Relaxed structures: P63/mmc Ru(10-10) on Fm-3m MgSe(100)

4 cells of Ru(10-10) on 3 of MgSe(100), with [1-210] along [001]; the film is strained by +1.0% and −4.2% in the plane and +1.2% along its normal. The learned potential PET-MAD placed the film on the substrate, for up to three pairs of terminations. DFT then relaxed up to 6 Å on each side of the interface, with the rest of the substrate held and the rest of the film rigid, and the same atoms of each slab alone.

The interface (Mg21Ru40Se21), relaxed in r2SCAN+rVV10:
82
Lattice="3.8544 3.8544 0 -7.7089 3.8544 0 0 0 43.2" pbc="T T F"
Se -1.921 1.92 7.287
Se -5.775 5.774 7.287
Se -1.921 5.774 7.287
Mg -3.849 3.851 7.5
Mg 0.005 3.851 7.5
Mg -3.849 7.705 7.5
Mg -1.926 1.928 10.024
Mg 1.928 1.928 10.024
Mg -1.926 5.783 10.024
Se -3.856 3.852 10.13
Se -0.002 3.852 10.13
Se 3.853 3.852 10.13
Mg 0 0 12.818
Se -1.927 1.927 12.818
Se 1.927 1.927 12.818
Mg -3.854 3.854 12.818
Mg 0 3.854 12.818
Se -1.927 5.782 12.818
Se 0 0 15.543
Mg -1.927 1.927 15.543
Mg 1.927 1.927 15.543
Se -3.854 3.854 15.543
Se 0 3.854 15.543
Mg -1.927 5.782 15.543
Mg 0 0 18.269
Se -1.927 1.927 18.269
Se 1.927 1.927 18.269
Mg -3.854 3.854 18.269
Mg 0 3.854 18.269
Se -1.927 5.782 18.269
Mg -1.942 1.943 20.945
Se -3.838 3.839 21.008
Se -0.007 3.863 21.003
Mg -5.734 5.733 20.962
Se -3.849 7.703 20.995
Mg -1.935 5.791 21.053
Mg 0.117 3.741 23.649
Se -5.737 5.735 23.646
Mg -0.125 0.12 23.702
Se -1.954 1.958 23.669
Mg -3.803 3.809 23.902
Se -1.959 5.821 23.997
Ru -6.057 4.15 25.789
Ru -4.155 6.047 25.791
Ru -1.238 3.115 25.911
Ru 0.743 5.106 25.908
Ru -1.729 5.584 26.631
Ru -0.738 0.735 26.683
Ru 1.206 2.655 26.687
Ru -3.649 3.652 26.695
Ru -2.193 2.196 28.242
Ru -0.269 4.127 28.174
Ru -5.078 5.076 28.239
Ru -3.154 7.005 28.191
Ru 0.223 1.714 28.974
Ru -4.609 2.661 28.977
Ru 2.143 3.634 28.97
Ru -2.663 4.609 28.978
Ru -1.225 3.154 30.571
Ru -6.045 4.12 30.561
Ru 0.703 5.083 30.568
Ru -4.121 6.045 30.559
Ru -0.744 0.746 31.359
Ru 1.183 2.673 31.359
Ru -3.635 3.637 31.359
Ru -1.708 5.564 31.359
Ru -2.19 2.191 32.942
Ru -0.262 4.118 32.942
Ru -5.08 5.082 32.942
Ru -3.153 7.009 32.942
Ru 0.22 1.708 33.724
Ru -4.598 2.672 33.724
Ru 2.147 3.635 33.724
Ru -2.671 4.599 33.724
Ru -1.224 3.154 35.266
Ru -6.042 4.118 35.266
Ru 0.703 5.081 35.266
Ru -4.115 6.045 35.266
Ru -0.742 0.747 35.972
Ru 1.185 2.675 35.972
Ru -3.633 3.638 35.972
Ru -1.706 5.565 35.972

The strained slab of P63/mmc Ru(10-10) alone (Ru40), relaxed in r2SCAN+rVV10:
40
Lattice="3.8544 3.8544 0 -7.7089 3.8544 0 0 0 23.04" pbc="T T F"
Ru -1.193 3.123 6.447
Ru -6.011 4.087 6.447
Ru 0.734 5.05 6.447
Ru -4.084 6.014 6.447
Ru -0.712 0.714 7.215
Ru 1.216 2.641 7.215
Ru -3.602 3.604 7.215
Ru -1.675 5.532 7.215
Ru -2.157 2.159 8.757
Ru -0.23 4.086 8.757
Ru -5.048 5.05 8.757
Ru -3.121 6.977 8.757
Ru 0.252 1.677 9.537
Ru -4.566 2.641 9.537
Ru 2.179 3.604 9.537
Ru -2.639 4.568 9.537
Ru -1.193 3.123 11.122
Ru -6.011 4.086 11.122
Ru 0.734 5.05 11.122
Ru -4.084 6.014 11.122
Ru -0.712 0.714 11.91
Ru 1.216 2.641 11.91
Ru -3.602 3.605 11.91
Ru -1.675 5.532 11.91
Ru -2.157 2.159 13.492
Ru -0.23 4.086 13.492
Ru -5.048 5.05 13.492
Ru -3.12 6.977 13.492
Ru 0.253 1.676 14.274
Ru -4.566 2.64 14.274
Ru 2.18 3.603 14.274
Ru -2.638 4.567 14.274
Ru -1.191 3.122 15.816
Ru -6.009 4.085 15.816
Ru 0.736 5.049 15.816
Ru -4.082 6.013 15.816
Ru -0.71 0.715 16.522
Ru 1.218 2.642 16.522
Ru -3.6 3.606 16.522
Ru -1.673 5.533 16.522
